Relaxed structures from a DFT study of iPrOH adsorbed on Co(0001), with a full layer of H in fcc hollows

They can include metastable forms and reference structures, such as a clean host or a free molecule. Learned potentials proposed many of the starting structures, and made any amorphous part.

A slab (C3Co64H24O, net moment 115.7 μB), relaxed in r2SCAN+rVV10 with the first 32 atoms held:
92
Lattice="9.8533 0 0 -4.9267 8.5332 0 0 0 28" pbc="T T F"
Co 0 1.422 5
Co 2.463 1.422 5
Co 4.927 1.422 5
Co 7.39 1.422 5
Co -1.232 3.555 5
Co 1.232 3.555 5
Co 3.695 3.555 5
Co 6.158 3.555 5
Co -2.463 5.689 5
Co 0 5.689 5
Co 2.463 5.689 5
Co 4.927 5.689 5
Co -3.695 7.822 5
Co -1.232 7.822 5
Co 1.232 7.822 5
Co 3.695 7.822 5
Co 1.232 0.711 7.001
Co 3.695 0.711 7.001
Co 6.158 0.711 7.001
Co 8.622 0.711 7.001
Co 0 2.844 7.001
Co 2.463 2.844 7.001
Co 4.927 2.844 7.001
Co 7.39 2.844 7.001
Co -1.232 4.978 7.001
Co 1.232 4.978 7.001
Co 3.695 4.978 7.001
Co 6.158 4.978 7.001
Co -2.463 7.111 7.001
Co 0 7.111 7.001
Co 2.463 7.111 7.001
Co 4.927 7.111 7.001
Co 3.67 7.836 9.05
Co -0.024 1.437 9.052
Co 2.438 1.437 9.054
Co 4.902 1.438 9.053
Co 7.363 1.439 9.052
Co -1.259 3.57 9.053
Co 1.206 3.571 9.051
Co 3.67 3.57 9.054
Co 6.132 3.571 9.053
Co -2.49 5.703 9.054
Co -0.026 5.703 9.055
Co 2.438 5.703 9.055
Co 4.901 5.702 9.054
Co -3.72 7.837 9.053
Co -1.258 7.836 9.051
Co 1.206 7.837 9.054
Co 1.211 0.728 11.028
Co 3.678 0.729 11.032
Co 6.132 0.725 11.034
Co 8.586 0.732 11.024
Co -0.029 2.863 11.032
Co 2.444 2.862 11.035
Co 4.899 2.855 11.038
Co 7.366 2.858 11.036
Co -1.255 4.993 11.033
Co 1.208 4.991 11.037
Co 3.668 4.994 11.037
Co 6.134 4.998 11.038
Co -2.49 7.119 11.039
Co -0.025 7.125 11.036
Co 2.441 7.124 11.038
Co 4.904 7.111 11.034
H 2.47 0 11.938
H 1.207 2.169 11.94
H 4.883 8.53 11.909
H 4.906 0.013 11.962
H 7.363 0.011 11.957
H 3.666 2.14 11.969
H 6.138 2.146 11.962
H 8.607 2.149 11.961
H -0.021 4.28 11.96
H 2.442 4.279 11.966
H 4.905 4.277 11.957
H 7.368 4.276 11.959
H -1.255 6.414 11.964
H 1.211 6.412 11.962
H 3.677 6.415 11.972
H 6.137 6.425 11.983
H 8.889 0.717 13.878
H -3.843 8.114 14.019
O 1.067 0.52 14.236
H 0.112 2.916 14.252
C -0.248 0.845 14.706
C -0.21 2.305 15.097
H -1.199 2.643 15.41
H 4.264 7.42 15.524
C 4.27 8.464 15.846
H 0.492 2.457 15.919
H 8.192 0.176 16.195
H 0.039 0.032 16.681

A slab (C3Co64H24O, net moment 115.7 μB), relaxed in r2SCAN+rVV10 with the first 32 atoms held:
92
Lattice="9.8533 0 0 -4.9267 8.5332 0 0 0 28" pbc="T T F"
Co 0 1.422 5
Co 2.463 1.422 5
Co 4.927 1.422 5
Co 7.39 1.422 5
Co -1.232 3.555 5
Co 1.232 3.555 5
Co 3.695 3.555 5
Co 6.158 3.555 5
Co -2.463 5.689 5
Co 0 5.689 5
Co 2.463 5.689 5
Co 4.927 5.689 5
Co -3.695 7.822 5
Co -1.232 7.822 5
Co 1.232 7.822 5
Co 3.695 7.822 5
Co 1.232 0.711 7.001
Co 3.695 0.711 7.001
Co 6.158 0.711 7.001
Co 8.622 0.711 7.001
Co 0 2.844 7.001
Co 2.463 2.844 7.001
Co 4.927 2.844 7.001
Co 7.39 2.844 7.001
Co -1.232 4.978 7.001
Co 1.232 4.978 7.001
Co 3.695 4.978 7.001
Co 6.158 4.978 7.001
Co -2.463 7.111 7.001
Co 0 7.111 7.001
Co 2.463 7.111 7.001
Co 4.927 7.111 7.001
Co 1.207 3.569 9.05
Co -0.024 1.435 9.053
Co 2.44 1.435 9.052
Co 4.903 1.437 9.053
Co 7.366 1.437 9.053
Co -1.257 3.569 9.053
Co 3.672 3.569 9.052
Co 6.134 3.57 9.053
Co -2.488 5.701 9.054
Co -0.025 5.702 9.054
Co 2.44 5.702 9.054
Co 4.903 5.702 9.054
Co -3.719 7.835 9.054
Co -1.255 7.835 9.052
Co 1.208 7.836 9.055
Co 3.671 7.836 9.051
Co 1.212 0.721 11.027
Co 3.678 0.726 11.033
Co 6.135 0.722 11.035
Co 8.59 0.728 11.034
Co -0.031 2.862 11.031
Co 2.45 2.862 11.027
Co 4.9 2.856 11.037
Co 7.368 2.857 11.035
Co -1.254 4.992 11.036
Co 1.208 4.99 11.037
Co 3.672 4.991 11.035
Co 6.134 4.995 11.039
Co -2.487 7.118 11.036
Co -0.024 7.124 11.037
Co 2.442 7.124 11.038
Co 4.904 7.115 11.035
H 2.466 0 11.941
H 9.808 0.001 11.931
H 1.218 2.165 11.919
H 4.907 0.011 11.964
H 7.371 0.013 11.967
H 3.67 2.139 11.965
H 6.136 2.146 11.959
H 8.603 2.135 11.965
H -0.019 4.28 11.963
H 2.443 4.279 11.959
H 4.906 4.276 11.961
H 7.37 4.277 11.96
H -1.252 6.411 11.963
H 1.212 6.41 11.962
H 3.678 6.409 11.966
H 6.137 6.421 11.975
H 0.092 2.485 13.922
H 0.38 0.153 14.115
H 2.517 2.903 14.22
O 1.135 0.73 14.275
C 0.64 1.992 14.742
C 1.856 2.822 15.085
H 1.56 3.828 15.389
H 8.69 1.193 15.629
C -0.303 1.804 15.915
H 2.413 2.356 15.901
H -0.682 2.767 16.263
H 0.213 1.312 16.741

A slab (C3Co64H24O, net moment 115.7 μB), relaxed in r2SCAN+rVV10 with the first 32 atoms held:
92
Lattice="9.8533 0 0 -4.9267 8.5332 0 0 0 28" pbc="T T F"
Co 0 1.422 5
Co 2.463 1.422 5
Co 4.927 1.422 5
Co 7.39 1.422 5
Co -1.232 3.555 5
Co 1.232 3.555 5
Co 3.695 3.555 5
Co 6.158 3.555 5
Co -2.463 5.689 5
Co 0 5.689 5
Co 2.463 5.689 5
Co 4.927 5.689 5
Co -3.695 7.822 5
Co -1.232 7.822 5
Co 1.232 7.822 5
Co 3.695 7.822 5
Co 1.232 0.711 7.001
Co 3.695 0.711 7.001
Co 6.158 0.711 7.001
Co 8.622 0.711 7.001
Co 0 2.844 7.001
Co 2.463 2.844 7.001
Co 4.927 2.844 7.001
Co 7.39 2.844 7.001
Co -1.232 4.978 7.001
Co 1.232 4.978 7.001
Co 3.695 4.978 7.001
Co 6.158 4.978 7.001
Co -2.463 7.111 7.001
Co 0 7.111 7.001
Co 2.463 7.111 7.001
Co 4.927 7.111 7.001
Co -3.72 7.836 9.05
Co -0.026 1.438 9.052
Co 2.44 1.436 9.052
Co 4.902 1.436 9.054
Co 7.365 1.437 9.053
Co -1.257 3.57 9.053
Co 1.206 3.57 9.053
Co 3.67 3.57 9.051
Co 6.134 3.57 9.054
Co -2.488 5.702 9.053
Co -0.025 5.703 9.054
Co 2.438 5.702 9.055
Co 4.902 5.703 9.055
Co -1.256 7.836 9.053
Co 1.207 7.836 9.052
Co 3.671 7.837 9.054
Co 1.197 0.731 11.024
Co 3.675 0.727 11.028
Co 6.141 0.728 11.033
Co 8.596 0.725 11.034
Co -0.023 2.857 11.037
Co 2.435 2.862 11.033
Co 4.907 2.861 11.035
Co 7.363 2.854 11.037
Co -1.255 4.997 11.038
Co 1.209 4.992 11.034
Co 3.672 4.991 11.037
Co 6.132 4.993 11.037
Co -2.486 7.11 11.034
Co -0.026 7.118 11.039
Co 2.439 7.125 11.036
Co 4.905 7.123 11.037
H 4.933 -0.001 11.94
H 3.671 2.167 11.941
H -2.505 8.529 11.908
H 7.371 0.013 11.963
H 9.826 0.01 11.956
H 1.217 2.148 11.96
H 6.13 2.14 11.969
H 8.602 2.145 11.963
H -0.021 4.276 11.96
H 2.443 4.28 11.961
H 4.906 4.278 11.966
H 7.369 4.276 11.957
H -1.252 6.424 11.982
H 1.209 6.413 11.964
H 3.675 6.412 11.962
H 6.141 6.415 11.972
H 1.489 0.696 13.87
H -1.385 8.102 14.018
O 3.518 0.507 14.242
H 2.551 2.897 14.27
C 2.198 0.82 14.705
C 2.225 2.278 15.107
H 1.231 2.608 15.415
H -3.137 7.386 15.504
C -3.141 8.429 15.835
H 2.919 2.427 15.937
H 0.776 0.131 16.176
H -2.453 8.528 16.677

A slab (C3Co64H24O, net moment 115.7 μB), relaxed in r2SCAN+rVV10 with the first 32 atoms held:
92
Lattice="9.8533 0 0 -4.9267 8.5332 0 0 0 28" pbc="T T F"
Co 0 1.422 5
Co 2.463 1.422 5
Co 4.927 1.422 5
Co 7.39 1.422 5
Co -1.232 3.555 5
Co 1.232 3.555 5
Co 3.695 3.555 5
Co 6.158 3.555 5
Co -2.463 5.689 5
Co 0 5.689 5
Co 2.463 5.689 5
Co 4.927 5.689 5
Co -3.695 7.822 5
Co -1.232 7.822 5
Co 1.232 7.822 5
Co 3.695 7.822 5
Co 1.232 0.711 7.001
Co 3.695 0.711 7.001
Co 6.158 0.711 7.001
Co 8.622 0.711 7.001
Co 0 2.844 7.001
Co 2.463 2.844 7.001
Co 4.927 2.844 7.001
Co 7.39 2.844 7.001
Co -1.232 4.978 7.001
Co 1.232 4.978 7.001
Co 3.695 4.978 7.001
Co 6.158 4.978 7.001
Co -2.463 7.111 7.001
Co 0 7.111 7.001
Co 2.463 7.111 7.001
Co 4.927 7.111 7.001
Co 1.205 3.57 9.05
Co -1.258 7.836 9.05
Co -0.025 1.437 9.053
Co 2.437 1.436 9.052
Co 4.902 1.438 9.052
Co 7.364 1.438 9.053
Co -1.259 3.57 9.054
Co 3.67 3.57 9.053
Co 6.133 3.571 9.054
Co -2.49 5.702 9.054
Co -0.026 5.702 9.055
Co 2.438 5.703 9.055
Co 4.901 5.702 9.055
Co -3.721 7.837 9.054
Co 1.206 7.837 9.054
Co 3.67 7.836 9.05
Co 1.207 0.726 11.027
Co 3.679 0.729 11.026
Co 6.134 0.724 11.034
Co 8.587 0.732 11.031
Co -0.034 2.862 11.035
Co 2.443 2.862 11.031
Co 4.899 2.857 11.037
Co 7.37 2.854 11.039
Co -1.254 4.993 11.036
Co 1.207 4.99 11.038
Co 3.669 4.992 11.035
Co 6.131 4.998 11.039
Co -2.489 7.115 11.037
Co -0.026 7.123 11.036
Co 2.44 7.125 11.037
Co 4.904 7.115 11.037
H 1.207 2.172 11.933
H -2.458 8.53 11.927
H 4.876 8.53 11.925
H 4.908 0.01 11.957
H 7.367 0.013 11.962
H 3.666 2.141 11.963
H 6.135 2.146 11.961
H 8.61 2.141 11.976
H -0.021 4.277 11.966
H 2.442 4.279 11.962
H 4.905 4.276 11.962
H 7.367 4.277 11.956
H -1.255 6.416 11.968
H 1.209 6.412 11.962
H 3.676 6.413 11.966
H 6.138 6.426 11.985
H 3.766 0.732 14.138
H -3.806 8.09 14.134
O 1.054 0.516 14.199
H 2.353 2.813 14.237
C 3.324 0.384 15.074
H -1.628 7.824 15.055
C 1.93 0.962 15.244
C 1.923 2.475 15.182
H 0.902 2.855 15.25
H 3.973 0.689 15.898
H 2.509 2.895 16.001
H 1.518 0.637 16.211

A slab (C3Co64H24O, net moment 98.7 μB), relaxed in rev-vdW-DF2 with the first 32 atoms held:
92
Lattice="9.8918 0 0 -4.9459 8.5665 0 0 0 28.1092" pbc="T T F"
Co 0 1.428 5.019
Co 2.473 1.428 5.019
Co 4.946 1.428 5.019
Co 7.419 1.428 5.019
Co -1.237 3.569 5.019
Co 1.237 3.569 5.019
Co 3.709 3.569 5.019
Co 6.182 3.569 5.019
Co -2.473 5.711 5.019
Co 0 5.711 5.019
Co 2.473 5.711 5.019
Co 4.946 5.711 5.019
Co -3.709 7.853 5.019
Co -1.237 7.853 5.019
Co 1.237 7.853 5.019
Co 3.709 7.853 5.019
Co 1.237 0.714 7.028
Co 3.709 0.714 7.028
Co 6.182 0.714 7.028
Co 8.656 0.714 7.028
Co 0 2.855 7.028
Co 2.473 2.855 7.028
Co 4.946 2.855 7.028
Co 7.419 2.855 7.028
Co -1.237 4.997 7.028
Co 1.237 4.997 7.028
Co 3.709 4.997 7.028
Co 6.182 4.997 7.028
Co -2.473 7.139 7.028
Co 0 7.139 7.028
Co 2.473 7.139 7.028
Co 4.946 7.139 7.028
Co -0.001 1.429 9.048
Co 2.472 1.429 9.049
Co 4.945 1.429 9.047
Co 7.416 1.429 9.045
Co -1.238 3.57 9.047
Co 1.236 3.57 9.047
Co 3.708 3.57 9.048
Co 6.181 3.57 9.049
Co -2.474 5.712 9.048
Co -0.001 5.711 9.048
Co 2.472 5.711 9.048
Co 4.945 5.71 9.046
Co -3.71 7.853 9.048
Co -1.238 7.853 9.048
Co 1.235 7.853 9.048
Co 3.708 7.852 9.047
Co 1.237 0.717 11.03
Co 3.71 0.716 11.028
Co 6.179 0.716 11.028
Co 8.649 0.716 11.023
Co 0 2.858 11.027
Co 2.47 2.857 11.03
Co 4.943 2.855 11.031
Co 7.416 2.857 11.028
Co -1.239 4.998 11.029
Co 1.235 4.998 11.03
Co 3.707 4.998 11.03
Co 6.18 4.998 11.031
Co -2.474 7.139 11.031
Co -0.002 7.14 11.03
Co 2.471 7.139 11.03
Co 4.943 7.135 11.026
H 7.409 0.001 11.947
H -1.237 2.148 11.944
H -2.462 8.564 11.946
H 4.931 8.557 11.924
H 4.942 0.004 11.952
H 3.7 2.142 11.954
H 6.179 2.143 11.953
H 1.228 2.155 11.951
H -0.005 4.285 11.952
H 2.468 4.286 11.954
H 4.94 4.285 11.953
H 7.414 4.284 11.953
H -1.243 6.428 11.953
H 1.233 6.427 11.953
H 3.708 6.431 11.955
H 6.176 6.434 11.955
H 8.899 0.72 13.827
H -3.902 8.112 14.103
O 1.006 0.483 14.366
H 0.057 2.894 14.419
C -0.351 0.794 14.732
C -0.348 2.237 15.202
H -1.369 2.567 15.439
H 4.091 7.352 15.392
C 4.068 8.385 15.775
H 7.971 0.054 16.035
H 0.277 2.344 16.102
H 4.679 8.431 16.689

A slab (C3Co64H24O, net moment 100.5 μB), relaxed in vdW-DF2 with the first 32 atoms held:
92
Lattice="10.2031 0 0 -5.1016 8.8362 0 0 0 28.994" pbc="T T F"
Co 0 1.472 5.178
Co 2.55 1.472 5.178
Co 5.102 1.472 5.178
Co 7.652 1.472 5.178
Co -1.276 3.681 5.178
Co 1.276 3.681 5.178
Co 3.826 3.681 5.178
Co 6.377 3.681 5.178
Co -2.55 5.891 5.178
Co 0 5.891 5.178
Co 2.55 5.891 5.178
Co 5.102 5.891 5.178
Co -3.826 8.1 5.178
Co -1.276 8.1 5.178
Co 1.276 8.1 5.178
Co 3.826 8.1 5.178
Co 1.276 0.736 7.25
Co 3.826 0.736 7.25
Co 6.377 0.736 7.25
Co 8.928 0.736 7.25
Co 0 2.945 7.25
Co 2.55 2.945 7.25
Co 5.102 2.945 7.25
Co 7.652 2.945 7.25
Co -1.276 5.155 7.25
Co 1.276 5.155 7.25
Co 3.826 5.155 7.25
Co 6.377 5.155 7.25
Co -2.55 7.363 7.25
Co 0 7.363 7.25
Co 2.55 7.363 7.25
Co 5.102 7.363 7.25
Co -0.002 1.474 9.331
Co 2.549 1.475 9.333
Co 5.099 1.475 9.332
Co 7.648 1.475 9.33
Co -1.279 3.684 9.331
Co 1.273 3.684 9.332
Co 3.824 3.684 9.333
Co 6.374 3.684 9.334
Co -2.554 5.892 9.333
Co -0.003 5.892 9.333
Co 2.548 5.892 9.333
Co 5.099 5.891 9.332
Co -3.829 8.101 9.333
Co -1.278 8.101 9.333
Co 1.273 8.101 9.334
Co 3.823 8.1 9.331
Co 1.274 0.741 11.378
Co 3.824 0.74 11.379
Co 6.372 0.74 11.379
Co 8.918 0.74 11.369
Co 2.547 2.949 11.379
Co 5.096 2.947 11.381
Co 7.648 2.948 11.378
Co -0.004 2.951 11.373
Co -1.28 5.157 11.379
Co 1.271 5.157 11.38
Co 3.821 5.157 11.38
Co 6.373 5.159 11.381
Co -2.555 7.365 11.38
Co -0.004 7.366 11.38
Co 2.547 7.365 11.38
Co 5.097 7.361 11.376
H 5.081 8.831 12.244
H 5.095 0.006 12.272
H 7.643 0.005 12.269
H 1.265 2.226 12.261
H 3.814 2.212 12.273
H 6.37 2.214 12.273
H 8.923 2.214 12.262
H -0.008 4.422 12.27
H 2.542 4.423 12.273
H 5.093 4.422 12.272
H 7.644 4.421 12.273
H -1.285 6.632 12.273
H 1.268 6.632 12.272
H 3.82 6.634 12.275
H 6.367 6.639 12.278
H -2.547 8.834 12.263
H 9.264 0.799 14.395
H -3.986 8.484 14.637
H 0.137 3.025 14.724
O 1.097 0.6 14.831
C -0.263 0.959 15.247
C -0.223 2.451 15.58
H -1.222 2.808 15.84
H 4.377 7.865 16.141
C 9.477 0.086 16.419
H 0.447 2.634 16.424
H 8.457 0.351 16.713
H -0.067 0.22 17.28
